Relaxed structures: Pm-3m SrMg(100) on Pbam Ti9Se2(010)

5 cells of SrMg(100) on 4 of Ti9Se2(010), with [02-1] along [102]; the film is strained by +5.0% and +2.9% in the plane and −4.0% along its normal. The learned potential PET-MAD placed the film on the substrate, for up to three pairs of terminations. DFT then relaxed up to 6 Å on each side of the interface, with the rest of the substrate held and the rest of the film rigid, and the same atoms of each slab alone.

The strained slab of Pm-3m SrMg(100) alone (15 Mg and 15 Sr atoms), relaxed in r2SCAN+rVV10:
30
Lattice="6.9377 6.7962 0 -6.9377 6.7962 0 0 0 23.04" pbc="T T F"
Mg 0.138 1.628 6.517
Mg 1.525 5.705 6.517
Mg -2.637 7.064 6.517
Mg 2.913 9.783 6.517
Mg -1.25 11.142 6.517
Sr 2.913 2.987 8.415
Sr -1.25 4.346 8.415
Sr -5.413 5.705 8.415
Sr 4.3 7.065 8.415
Sr 0.137 8.424 8.415
Mg 0.137 1.627 10.489
Mg 1.524 5.705 10.489
Mg -2.638 7.064 10.489
Mg 2.912 9.783 10.489
Mg -1.251 11.142 10.489
Sr 2.911 2.986 12.436
Sr -1.252 4.345 12.436
Sr -5.414 5.704 12.436
Sr 4.298 7.064 12.436
Sr 0.136 8.423 12.436
Mg 0.139 1.631 14.399
Mg 1.527 5.708 14.399
Mg -2.636 7.068 14.399
Mg 2.914 9.786 14.399
Mg -1.248 11.145 14.399
Sr 2.914 2.991 16.426
Sr -1.249 4.351 16.426
Sr -5.411 5.71 16.426
Sr 4.301 7.069 16.426
Sr 0.139 8.428 16.426

The interface (15 Mg, 16 Se, 15 Sr and 72 Ti atoms), relaxed in r2SCAN+rVV10:
118
Lattice="6.9377 6.7962 0 -6.9377 6.7962 0 0 0 40.32" pbc="T T F"
Se -5.207 6.756 7.192
Se -1.738 6.756 7.192
Se 1.731 6.756 7.192
Se 5.2 6.756 7.192
Ti -0.005 1.939 7.388
Ti -3.474 8.735 7.388
Ti -0.005 8.735 7.388
Ti 3.464 8.735 7.388
Ti -1.734 4.101 8.07
Ti 1.735 4.101 8.07
Ti -1.734 10.898 8.07
Ti 1.735 10.898 8.07
Ti -3.469 6.102 9.005
Ti 0 6.102 9.005
Ti 3.468 6.102 9.005
Ti 0 12.898 9.005
Ti -5.203 8.337 9.415
Ti -1.734 8.337 9.415
Ti 1.734 8.337 9.415
Ti 5.203 8.337 9.415
Ti -3.467 3.45 10.075
Ti 0.002 3.45 10.075
Ti 3.47 3.45 10.075
Ti 0.002 10.246 10.075
Ti -5.204 5.303 11.042
Ti -1.735 5.303 11.042
Ti 1.734 5.303 11.042
Ti 5.203 5.303 11.042
Ti 0 0.72 11.41
Ti -3.469 7.516 11.41
Ti 0 7.516 11.41
Ti 3.469 7.516 11.41
Ti -1.734 2.741 12.308
Ti 1.734 2.741 12.308
Ti -1.734 9.537 12.308
Ti 1.734 9.537 12.308
Se -5.203 6.918 13.19
Se -1.734 6.918 13.19
Se 1.734 6.918 13.19
Se 5.203 6.918 13.19
Ti -3.469 4.892 13.382
Ti 0 4.892 13.382
Ti 3.469 4.892 13.382
Ti 0 11.688 13.382
Ti 0 1.494 14.634
Ti -3.469 8.29 14.634
Ti 0 8.29 14.634
Ti 3.469 8.29 14.634
Se -1.734 3.52 14.826
Se 1.734 3.52 14.826
Se -1.734 10.316 14.826
Se 1.734 10.316 14.826
Ti -5.203 6.14 15.708
Ti -1.734 6.139 15.708
Ti 1.734 6.139 15.708
Ti 5.203 6.14 15.708
Ti -3.474 4.136 16.636
Ti 0.003 4.147 16.639
Ti 3.472 4.134 16.64
Ti -0.002 10.919 16.653
Ti -1.713 1.922 16.997
Ti 1.702 1.907 17.019
Ti -1.736 8.697 17.037
Ti 1.744 8.724 17.003
Ti 3.488 6.832 17.783
Ti 0.045 6.914 17.904
Ti -0.023 0.108 17.969
Ti -3.512 6.948 17.962
Ti -1.742 5.014 18.539
Ti 1.779 4.927 18.626
Ti -1.763 11.72 18.637
Ti 1.718 11.795 18.606
Ti -0.017 2.683 19.03
Ti 3.465 9.505 19.003
Ti -3.495 9.463 19.08
Ti 0.046 9.474 19.068
Ti 1.859 7.434 19.887
Ti 5.128 7.427 19.939
Ti -1.713 7.503 19.961
Ti -5.245 7.459 20.07
Ti 0.032 5.469 20.588
Ti -3.399 5.461 20.661
Ti -0.062 12.193 20.719
Ti 3.437 5.355 20.79
Se -1.762 3.385 20.858
Se 1.676 3.38 20.947
Se -1.716 10.149 20.931
Se 1.772 10.239 20.944
Sr 0.686 8.077 23.044
Sr -3.455 8.914 23.1
Sr 4.971 7.023 23.365
Sr -0.365 3.956 23.47
Sr -4.889 5.26 23.568
Mg 2.384 5.288 25.316
Mg -0.792 10.759 25.386
Mg -1.988 6.567 25.468
Mg 0.805 1.234 25.623
Mg 3.656 9.465 25.659
Sr 0.808 8.014 27.302
Sr -3.36 9.348 27.395
Sr -0.526 3.969 27.462
Sr -4.794 5.289 27.485
Sr 4.975 6.664 27.459
Mg 0.804 1.218 29.418
Mg 2.192 5.296 29.418
Mg -1.971 6.655 29.418
Mg 3.579 9.374 29.418
Mg -0.583 10.733 29.418
Sr -0.582 3.937 31.434
Sr -4.745 5.296 31.434
Sr 4.968 6.656 31.434
Sr 0.805 8.015 31.434
Sr -3.357 9.374 31.434
Mg 0.807 1.215 33.255
Mg 2.194 5.293 33.255
Mg -1.968 6.652 33.255
Mg 3.582 9.37 33.255
Mg -0.581 10.729 33.255

The strained slab of Pm-3m SrMg(100) alone (15 Mg and 15 Sr atoms), relaxed in r2SCAN+rVV10:
30
Lattice="6.9377 6.7962 0 -6.9377 6.7962 0 0 0 23.04" pbc="T T F"
Sr -0.572 3.906 6.566
Sr -4.734 5.266 6.567
Sr 4.978 6.623 6.565
Sr 0.816 7.985 6.565
Sr -3.348 9.343 6.567
Mg 0.813 1.188 8.583
Mg 2.201 5.264 8.583
Mg -1.958 6.624 8.582
Mg 3.592 9.343 8.58
Mg -0.573 10.701 8.582
Sr -0.573 3.905 10.608
Sr -4.735 5.263 10.607
Sr 4.976 6.622 10.607
Sr 0.816 7.983 10.607
Sr -3.348 9.341 10.607
Mg 0.813 1.184 12.588
Mg 2.201 5.262 12.588
Mg -1.962 6.621 12.588
Mg 3.588 9.34 12.588
Mg -0.574 10.699 12.588
Sr -0.573 3.903 14.604
Sr -4.736 5.262 14.604
Sr 4.977 6.622 14.604
Sr 0.815 7.981 14.604
Sr -3.348 9.34 14.604
Mg 0.816 1.181 16.425
Mg 2.204 5.259 16.425
Mg -1.959 6.618 16.425
Mg 3.591 9.336 16.425
Mg -0.572 10.696 16.425
